Relaxed surfaces of Ca4ScGaAl2O10 (P21/c)

Miller indices refer to the conventional cell with roughly a = 14.3 Å, b = 5.6 Å, c = 5.4 Å, beta = 89.6°. A slab's termination, or an adsorbate's site, needn't be the most stable one. Unless it was free, the lattice is the bulk crystal's, which may come from another functional.

A (010) slab (8 Al, 16 Ca, 4 Ga, 40 O and 4 Sc atoms), relaxed in r2SCAN with the first 30 atoms held:
72
Lattice="5.4435 0 0 -0.1142 14.326 0 0 0 26.331" pbc="T T F"
O 5.265 2.165 11.307
O 5.316 5.136 11.346
Al 5.128 10.691 11.335
Ca 2.898 1.683 11.612
Ca 2.71 5.632 11.584
Sc 0 0 11.752
Ga -0.057 7.163 11.752
Ca 2.62 8.694 11.921
Ca 2.431 12.643 11.893
Al 0.201 3.635 12.17
O 0.013 9.19 12.158
O 0.065 12.161 12.198
O 1.948 3.623 12.643
O 1.648 0.277 12.883
O 1.303 6.946 13.163
O 4.024 6.946 13.168
O 4.369 0.277 13.448
O 4.67 3.623 13.688
O 2.786 12.161 14.133
Al 2.923 3.635 14.161
O 2.735 9.19 14.173
Ca 5.341 8.694 14.411
Ca 5.153 12.643 14.438
Sc 2.722 0 14.579
Ga 2.665 7.163 14.579
Ca 0.176 1.683 14.719
Ca -0.012 5.632 14.747
O 2.543 2.165 15.024
O 2.595 5.136 14.985
Al 2.407 10.691 14.996
O 4.56 0.139 7.898
O 1.108 7.161 7.866
O 4.752 3.641 8.27
O 2.755 12.192 8.55
O 2.978 9.224 8.583
Ca 5.279 12.657 8.701
Al 3.154 3.566 8.78
Ca 5.272 8.707 8.788
Sc 2.786 14.23 8.894
Ca 0.178 1.715 9.011
Ga 2.477 7.432 9.014
Ca 0.2 5.488 9.08
O 2.5 2.034 9.187
O 2.405 4.951 9.405
Al 2.455 10.698 9.352
O 0.677 10.645 9.798
O 0.994 14.045 10.015
O 4.052 7.252 10.12
O 1.361 7.436 10.54
O 3.667 14.075 10.646
O 3.378 10.703 10.911
O 0.656 10.703 15.42
O 0.945 14.075 15.685
O 4.083 7.436 15.791
O 1.33 7.252 16.211
O 3.716 14.045 16.316
O 3.399 10.645 16.533
O 5.127 4.951 16.926
Al 5.177 10.698 16.979
O 5.221 2.034 17.144
Ca 2.9 1.715 17.321
Ca 2.922 5.488 17.251
Ga 5.199 7.432 17.317
Sc 0.064 14.23 17.437
Ca 2.55 8.707 17.543
Al 0.433 3.566 17.551
Ca 2.558 12.657 17.63
O 0.256 9.224 17.748
O 0.033 12.192 17.781
O 2.03 3.641 18.061
O 1.838 0.139 18.433
O 3.83 7.161 18.465

A (010) slab (8 Al, 16 Ca, 4 Ga, 40 O and 4 Sc atoms), relaxed in r2SCAN with the first 30 atoms held:
72
Lattice="5.4435 0 0 -0.1142 14.326 0 0 0 26.0455" pbc="T T F"
O 5.265 2.165 11.307
O 5.316 5.136 11.346
Al 5.128 10.691 11.335
Ca 2.898 1.683 11.612
Ca 2.71 5.632 11.584
Sc 0 0 11.752
Ga -0.057 7.163 11.752
Ca 2.62 8.694 11.921
Ca 2.431 12.643 11.893
Al 0.201 3.635 12.17
O 0.013 9.19 12.158
O 0.065 12.161 12.198
O 1.948 3.623 12.643
O 1.648 0.277 12.883
O 1.303 6.946 13.163
O 4.024 6.946 13.168
O 4.369 0.277 13.448
O 4.67 3.623 13.688
O 2.786 12.161 14.133
Al 2.923 3.635 14.161
O 2.735 9.19 14.173
Ca 5.341 8.694 14.411
Ca 5.153 12.643 14.438
Sc 2.722 0 14.579
Ga 2.665 7.163 14.579
Ca 0.176 1.683 14.719
Ca -0.012 5.632 14.747
O 2.543 2.165 15.024
O 2.595 5.136 14.985
Al 2.407 10.691 14.996
O 0.883 7.149 7.709
O 4.641 0.041 7.895
O 4.733 3.563 8.219
O 2.814 9.285 8.441
Ca 5.055 8.782 8.493
O 2.449 12.193 8.464
Ca 0.071 12.651 8.697
Al 3.156 3.436 8.77
Ga 2.205 7.563 8.802
Sc 2.853 14.173 8.873
Ca 0.22 1.664 9.002
Ca 0.259 5.355 9.007
O 2.53 1.883 9.084
O 3.894 6.859 9.264
Al 2.361 10.711 9.334
O 2.29 4.645 9.546
O 0.6 10.574 9.773
O 1.047 14.056 10.073
O 4.166 7.773 10.389
O 1.449 7.351 10.5
O 3.696 14.026 10.637
O 3.357 10.715 10.845
O 0.667 10.718 15.456
O 0.971 14.037 15.688
O 1.287 7.316 16.02
O 4.003 7.427 15.981
O 3.776 14.08 16.269
O 3.401 10.615 16.508
O 5.015 4.642 16.715
Al 5.169 10.706 17
Ca 2.985 5.418 17.146
Ca 2.962 1.685 17.329
O 5.279 1.908 17.292
Ca 2.495 8.712 17.307
Al 0.457 3.475 17.539
Ga 5.321 7.353 17.529
Sc 0.154 14.184 17.46
Ca 2.831 12.649 17.661
O 0.297 9.267 17.77
O 5.206 12.201 17.86
O 2.051 3.659 18.037
O 1.947 0.056 18.434

A (001) slab (8 Al, 16 Ca, 4 Ga, 40 O and 4 Sc atoms), relaxed in r2SCAN with the first 30 atoms held:
72
Lattice="5.6526 0 0 0 14.3264 0 0 0 25.9009" pbc="T T F"
Ca 2.686 1.681 11.4
Al 5.235 3.633 11.36
O 5.207 12.16 11.428
O 5.247 9.19 11.503
Sc 0 0 11.59
Ca 2.658 5.632 11.557
Ga 0 7.163 11.59
Ca 2.994 8.695 11.622
O 0.406 5.136 11.676
O 0.445 2.166 11.751
Al 0.417 10.693 11.819
Ca 2.967 12.645 11.779
O 3.717 3.63 12.335
O 3.957 0.286 12.661
O 1.41 7.391 12.948
O 4.237 6.957 12.953
O 1.131 14.062 13.239
O 0.891 10.719 13.566
Ca 0.14 1.703 14.122
Al 3.244 3.655 14.081
O 3.272 12.182 14.15
O 3.232 9.212 14.225
Sc 2.826 0.022 14.311
Ca 0.168 5.653 14.279
Ga 2.826 7.185 14.311
Ca 5.484 8.717 14.344
O 2.42 5.158 14.397
O 2.381 2.188 14.473
Al 2.409 10.715 14.541
Ca 5.512 12.667 14.501
O 4.418 6.977 7.762
O 1.024 14.179 7.772
O 0.781 10.672 8.564
Ca 0.227 1.579 8.767
Sc 2.671 14.095 8.786
O 2.352 5.147 8.92
Ga 3.039 7.217 8.935
Ca 5.403 8.84 8.921
O 3.232 12.162 8.941
Ca 5.478 12.581 8.932
O 2.416 2.161 8.972
Al 3.14 3.671 8.964
Ca 0.098 5.7 8.969
O 3.194 9.143 9.143
Al 2.351 10.674 9.258
O 4.765 3.634 9.588
O 4.459 0.3 9.838
O 1.364 7.333 10.014
O 4.204 6.82 10.402
O 1.673 14.132 10.478
O 2.029 10.705 11.073
O 4.856 3.643 14.828
O 4.499 0.216 15.423
O 1.378 7.528 15.499
O 4.191 7.016 15.887
O 1.633 14.048 16.063
O 1.938 10.714 16.313
Al 5.177 3.674 16.643
O 0.368 5.205 16.758
Ca 2.924 8.648 16.932
Al 0.314 10.677 16.937
O 5.242 12.187 16.929
Ca 2.652 1.767 16.969
O 0.406 2.186 16.96
Ca 2.576 5.508 16.98
Ga 0.212 7.131 16.966
O 5.178 9.201 16.981
Sc 5.498 0.253 17.115
Ca 3.054 12.769 17.134
O 3.608 3.676 17.337
O 3.85 0.169 18.129
O 1.591 7.372 18.139

A (011) slab (12 Al, 24 Ca, 6 Ga, 60 O and 6 Sc atoms), relaxed in r2SCAN with the first 41 atoms held:
108
Lattice="7.8475 0 0 -0.0792 14.3262 0 0 0 26.6891" pbc="T T F"
Ca 2.057 1.693 11.337
Ca 1.906 5.642 11.431
Ca 6.183 1.694 11.532
O 4.781 3.634 11.49
Ca 5.768 8.705 11.478
O 4.4 0.289 11.559
O 3.959 6.957 11.575
O 0.033 7.392 11.567
Ca 5.657 12.655 11.61
O 7.44 14.06 11.583
Ca 6.072 5.644 11.664
Ca 2.086 8.706 11.711
O 7.059 10.714 11.652
Ca 1.936 12.656 11.805
O 2.14 3.641 12.726
O 2.105 0.298 13.127
Al 3.91 3.655 13.076
O 3.796 12.181 13.106
O 3.788 9.211 13.188
O 7.55 2.186 13.339
O 7.615 5.157 13.312
Al 7.476 10.713 13.408
Sc 0.148 0.023 13.532
Sc 4.072 0.023 13.532
O 2.067 6.968 13.532
Ga 0.108 7.186 13.532
Ga 4.032 7.186 13.532
O 5.997 7.403 13.531
Al 0.588 3.658 13.656
O 0.514 12.185 13.724
O 0.449 9.214 13.751
O 4.276 5.16 13.875
O 5.959 14.074 13.936
O 4.268 2.19 13.957
Al 4.154 10.716 13.987
O 5.924 10.73 14.338
Ca 6.128 1.715 15.258
O 1.005 3.657 15.411
Ca 5.978 5.665 15.352
Ca 1.992 8.728 15.399
Ca 2.407 1.716 15.453
Ca 5.897 0.882 7.265
O 3.677 0.133 7.457
O 0.22 0.203 7.459
O 0.706 3.632 7.612
O -0.015 7.039 7.657
O 3.987 7.348 7.669
Ca 1.811 12.861 7.733
Ca 5.874 5.768 7.843
Ca 1.818 8.706 7.829
Ca 1.877 1.689 7.898
O 2.654 10.731 7.9
Ca 1.74 5.514 8.016
Ca 5.611 8.934 8.151
O 5.867 3.666 8.769
Al 7.631 3.573 9.112
O 7.715 12.17 9.196
O 5.908 0.531 9.334
O 7.582 9.234 9.261
O 3.574 5.15 9.38
Sc 3.994 0.005 9.528
O 3.381 2.231 9.496
Al 3.286 10.795 9.546
Sc 7.699 14.191 9.529
Ga 3.875 7.102 9.63
Ga -0.026 7.252 9.635
Al 4.364 3.614 9.739
O 5.863 7.071 9.666
O 1.955 7.378 9.657
O 4.201 9.299 9.838
O 1.885 14.147 9.794
O 0.157 5.166 9.869
O 4.084 12.275 9.946
O 0.229 2.178 10.042
Al 0.122 10.733 10.098
O 1.829 10.67 10.61
O 0.172 6.946 15.427
O 4.08 7.391 15.419
Ca 1.926 12.617 15.445
O 3.251 10.743 15.536
O 0.611 0.299 15.57
O 3.597 14.174 15.615
Ca 2.27 5.698 15.672
Ca 6.172 8.75 15.707
Ca 6.108 12.624 15.792
O 6.245 3.652 16.525
Al 0.135 3.732 16.983
O 0.104 9.329 16.972
O 0.149 12.312 17.091
O 6.125 0.291 17.209
O 3.999 5.305 17.245
Al 4.704 3.792 17.274
Ga 0.238 7.036 17.337
O 6.16 6.984 17.329
O 2.165 7.417 17.315
Ga 4.157 7.361 17.323
Al 3.731 10.682 17.345
O 3.832 2.348 17.447
Sc 0.276 0.132 17.49
O 4.578 9.182 17.475
O 4.591 12.21 17.462
Sc 4.091 14.117 17.53
Al 0.69 10.763 17.647
O 0.597 5.208 17.695
O 0.502 2.234 17.802
O 2.256 10.831 18.228
O 2.258 0.15 18.299
Ca 2.262 2.179 18.964

A (101) slab (8 Al, 16 Ca, 4 Ga, 40 O and 4 Sc atoms), relaxed in r2SCAN:
72
Lattice="5.6526 0 0 0 15.2851 0 0 0 25.93" pbc="T T F"
O 2.375 4.993 7.575
O 1.072 1.534 7.909
Al 3.246 6.325 8.012
O 4.653 9.877 8.178
O 2.56 7.851 8.368
O 4.835 6.121 8.636
Ca 0.287 8.104 8.63
Ca 2.094 15.121 8.823
Ca 2.328 3.346 8.865
Ga 3.196 9.493 9.241
Sc 5.466 1.931 9.251
O 3.57 1.455 9.639
Ca 5.563 11.105 9.803
O 1.032 13.156 9.846
O 0.321 3.717 10.045
Al 5.263 5.34 10.163
O 3.336 11.326 10.172
O 1.427 9.35 10.252
O 0.933 0.928 10.568
O 4.263 8.697 10.601
Al 2.452 12.684 10.761
O 3.699 5.007 10.954
O 3.323 14.201 10.982
O 0.511 6.565 11.061
Ca 2.75 7.086 11.269
Ca 5.585 14.407 11.435
Sc 2.862 0.918 11.551
Ga 0.153 8.568 11.673
Ca 0.299 2.475 12.283
Ca 3.133 10.064 12.283
O 2.506 2.863 12.421
O 2.001 12.184 12.447
O 5.388 10.524 12.463
Al 3.328 4.413 12.573
O 4.473 0.767 12.792
O 1.63 8.371 12.865
O 1.647 0.182 13.138
O 4.456 7.863 13.064
Al 0.502 11.822 13.357
O 4.827 4.05 13.483
O 2.562 5.71 13.467
O 5.332 13.371 13.509
Ca 0.307 6.17 13.647
Ca 3.125 13.759 13.647
Ga 2.979 7.666 14.257
Sc 0.036 0.031 14.379
Ca 2.759 1.827 14.495
Ca 5.576 9.148 14.661
O 0.497 2.033 14.948
O 3.338 9.669 14.869
O 0.872 11.228 14.976
Al 5.279 3.55 15.168
O 1.437 7.537 15.329
O 3.759 0.021 15.362
O 4.254 6.884 15.678
O 0.509 4.908 15.758
Al 2.436 10.894 15.767
O 3.147 12.517 15.885
O 3.858 3.078 16.084
Ca 2.737 5.129 16.127
O 0.744 14.779 16.291
Ga 0.37 6.741 16.689
Sc 2.64 14.303 16.678
Ca 4.92 1.113 17.107
Ca 5.154 12.888 17.065
Ca 3.113 8.13 17.3
O 2.009 10.113 17.294
O 5.387 8.383 17.562
O 1.826 6.357 17.752
Al 0.419 9.909 17.918
O 3.899 14.7 18.021
O 5.202 11.241 18.355

A (411) slab (16 Al, 32 Ca, 8 Ga, 80 O and 8 Sc atoms), relaxed in r2SCAN with the first 58 atoms held:
144
Lattice="7.8475 0 0 -0.6707 21.1812 0 0 0 25.7423" pbc="T T F"
O 1.845 5.917 11.031
Ca 5.833 2.747 11.307
Al 3.615 5.667 11.277
Ca 1.4 13.132 11.29
Ca 2.111 2.604 11.439
O 5.547 10.445 11.384
Ca 5.566 12.961 11.448
Al 6.885 15.941 11.422
Sc 0 0 11.545
Sc 3.924 0 11.545
O 5.881 0.484 11.477
Ga -0.335 10.591 11.545
Ga 3.588 10.591 11.545
Ca 1.611 8.221 11.642
O 1.296 20.697 11.613
Al 0.292 5.24 11.669
O 1.629 10.737 11.706
Ca 5.066 18.577 11.652
Ca 5.776 8.049 11.8
Al 3.562 15.515 11.813
Ca 1.344 18.434 11.783
O 5.332 15.264 12.059
O 3.204 17.151 12.306
O 7.319 6.502 12.547
O 3.664 8.998 12.713
O -0.078 16.696 12.724
O 6.848 19.542 12.674
O 0.71 3.939 12.847
O 7.268 12.206 12.814
O 3.98 6.087 12.928
O 2.691 14.354 12.895
O 3.479 1.597 13.018
O -0.263 9.296 13.029
O 3.73 19.933 13.068
O 3.929 11.791 13.195
O 0.197 1.142 13.436
O 5.916 3.029 13.683
Al 7.686 2.778 13.929
Ca 5.472 10.244 13.942
O 1.772 7.556 14.036
Ca 1.386 21.04 13.959
Ca 1.79 10.073 14.1
Al 3.109 13.053 14.074
O 1.435 18.777 14.129
Ca 5.512 20.897 14.091
Ga -0.187 7.702 14.197
Ga 3.736 7.702 14.197
Sc -0.523 18.293 14.197
Sc 3.401 18.293 14.197
Al 4.364 2.352 14.321
Ca 5.682 5.332 14.294
Ca 1.29 15.689 14.304
O 5.367 17.809 14.265
O 5.701 7.849 14.358
Ca 5.416 15.546 14.435
Ca 2.001 5.161 14.452
Al -0.214 12.627 14.465
O 1.556 12.376 14.711
O 7.062 17.713 7.642
O -0.326 14.894 7.786
Ca 1.172 16.567 7.785
O 3.903 4.89 7.919
O 2.924 20.285 7.893
O 2.52 7.929 8.112
Ca 5.536 16.165 8.086
O 3.424 17.236 8.094
Ca 1.881 5.836 8.151
O 7.5 6.6 8.324
O 1.686 3.4 8.411
O 5.534 8.79 8.455
O 5.043 13.429 8.537
O 5.797 2.672 8.684
Sc 3.704 3.16 8.751
Al 7.093 8.145 8.813
O 1.666 12.914 8.794
Al 2.947 18.767 8.774
Ca 5.734 5.344 8.881
Ca 5.401 0.053 8.958
Sc -0.084 2.971 9.047
Al 3.925 8.179 9.041
Ga -0.15 13.612 8.975
Ca 5.291 11.075 9.082
Ca 1.237 21.069 9.113
Ca 1.581 10.618 9.178
Ga 3.375 13.567 9.192
Al -0.568 18.474 9.163
O 1.223 18.445 9.383
O 6.843 20.127 9.589
O 7.344 11.847 9.837
O 3.511 1.356 9.94
O 3.38 9.555 9.982
O -0.016 9.03 10.113
O 4.476 6.882 10.223
O 0.405 1.648 10.325
O 2.949 14.959 10.287
O 6.503 17.245 10.28
O 3.649 19.528 10.251
O 7.243 4.41 10.42
O 3.64 12.158 10.463
O 3.994 4.054 10.725
O -0.331 14.455 10.698
O 3.732 3.838 15.045
O 7.254 14.239 15.017
O 7.608 6.135 15.28
O 4.005 13.884 15.322
O 2.996 16.645 15.417
O 4.745 1.048 15.462
O 0.452 3.334 15.455
O 6.772 11.411 15.519
O 6.929 19.946 15.491
O 3.417 9.263 15.629
O 0.021 8.738 15.76
O -0.11 16.937 15.803
O 3.904 6.446 15.905
O 3.735 19.347 16.153
O 1.507 21.029 16.359
Ga 0.026 4.726 16.55
Ca 1.82 7.676 16.565
Ca 1.493 18.405 16.63
Al 3.299 21.001 16.579
Ca 5.957 7.219 16.66
Al 7.323 10.114 16.702
Sc 3.485 15.322 16.696
Ga 3.551 4.682 16.768
Ca 5.848 18.24 16.784
O 1.735 5.379 16.949
Al 4.155 10.148 16.929
Ca 5.515 12.949 16.861
Sc -0.303 15.133 16.991
Al -0.217 20.708 16.968
O 5.451 15.621 17.058
O 6.206 4.864 17.206
O 5.715 9.503 17.288
O 1.715 14.893 17.331
O 3.749 11.693 17.418
O -0.023 1.057 17.648
O 0.881 10.364 17.631
Ca 1.52 12.457 17.592
Ca 5.712 2.129 17.656
O 7.345 13.404 17.824
O -0.194 19.189 17.849
Ca 2.229 1.726 17.957
O 3.727 3.399 17.956
O 4.187 0.58 18.101
